Relaxed structures: GaAs/In0.375Al0.625As on GaAs(001)

Each layer is strained to the substrate's lattice, and an alloy is one quasirandom cell.

A superlattice of the two layers (Al15As48Ga24In9), relaxed in r2SCAN:
96
Lattice="7.9917 0 0 0 7.9917 0 0 0 34.9114" pbc="T T T"
Ga 0 4.04 0.659
Ga 3.996 4.043 0.693
Ga 0 7.945 0.652
Ga 3.996 7.946 0.658
As 1.99 4.024 2.088
As 6.002 4.024 2.088
As 1.996 7.962 2.074
As 5.995 7.962 2.074
Ga 1.996 1.995 3.468
Ga 5.996 1.995 3.468
Ga 1.995 5.996 3.522
Ga 5.997 5.996 3.522
As 0 1.996 4.894
As 3.996 1.997 4.891
As 0 5.996 4.93
As 3.996 5.995 4.926
Ga 0 0.007 6.325
Ga 3.996 0.007 6.325
Ga 0 3.989 6.325
Ga 3.996 3.989 6.324
As 1.996 0.004 7.737
As 5.996 0.004 7.737
As 1.997 3.992 7.74
As 5.994 3.992 7.74
Ga 1.995 1.995 9.153
Ga 5.996 1.995 9.153
Ga 1.995 5.996 9.153
Ga 5.996 5.996 9.153
As 0 1.997 10.569
As 3.996 1.989 10.556
As 0 5.995 10.577
As 3.996 6.002 10.563
Ga 0 0.006 11.991
Ga 3.996 0.006 11.988
Ga 0 3.99 11.987
Ga 3.996 3.989 11.951
As 1.999 0.011 13.407
As 5.992 0.011 13.407
As 2.017 3.983 13.378
As 5.975 3.983 13.378
Ga 2.014 2.009 14.831
Ga 5.978 2.009 14.831
Ga 2.013 5.981 14.781
Ga 5.979 5.981 14.781
As 0 5.91 16.148
As 0 2.079 16.221
As 3.996 5.995 16.218
As 3.996 1.994 16.294
Al 0 4.03 17.677
Al 3.996 4.029 17.671
In 0 7.959 17.729
Al 3.996 7.956 17.682
As 2.001 4.101 19.084
As 5.991 4.101 19.084
As 2.121 7.891 19.217
As 5.87 7.891 19.217
In 2.039 2.038 20.669
In 5.952 2.038 20.669
Al 2.033 5.955 20.678
Al 5.959 5.955 20.678
As 0 5.984 22.038
As 0 1.992 22.225
As 3.996 5.872 22.16
As 3.996 2.102 22.348
In 0 4.037 23.777
Al 3.996 4.033 23.775
In 0 7.935 23.772
In 3.996 7.94 23.768
As 2.109 4.012 25.307
As 5.883 4.012 25.307
As 2 7.983 25.422
As 5.992 7.983 25.422
Al 2.032 2.035 26.764
Al 5.96 2.035 26.764
Al 2.033 5.964 26.764
Al 5.959 5.964 26.764
As 0 2.117 28.133
As 0 5.874 28.094
As 3.996 5.993 28.22
As 3.996 2.003 28.257
In 0 7.968 29.62
Al 0 4.023 29.654
Al 3.996 4.023 29.667
Al 3.996 7.968 29.661
As 1.994 4.094 31.072
As 5.998 4.094 31.072
As 2.087 7.899 31.154
As 5.905 7.899 31.154
In 2.011 2.022 32.639
In 5.981 2.022 32.639
Al 2.01 5.975 32.634
Al 5.982 5.975 32.634
As 0 5.989 34.059
As 3.996 5.974 34.086
As 0 2 34.25
As 3.996 2.014 34.28
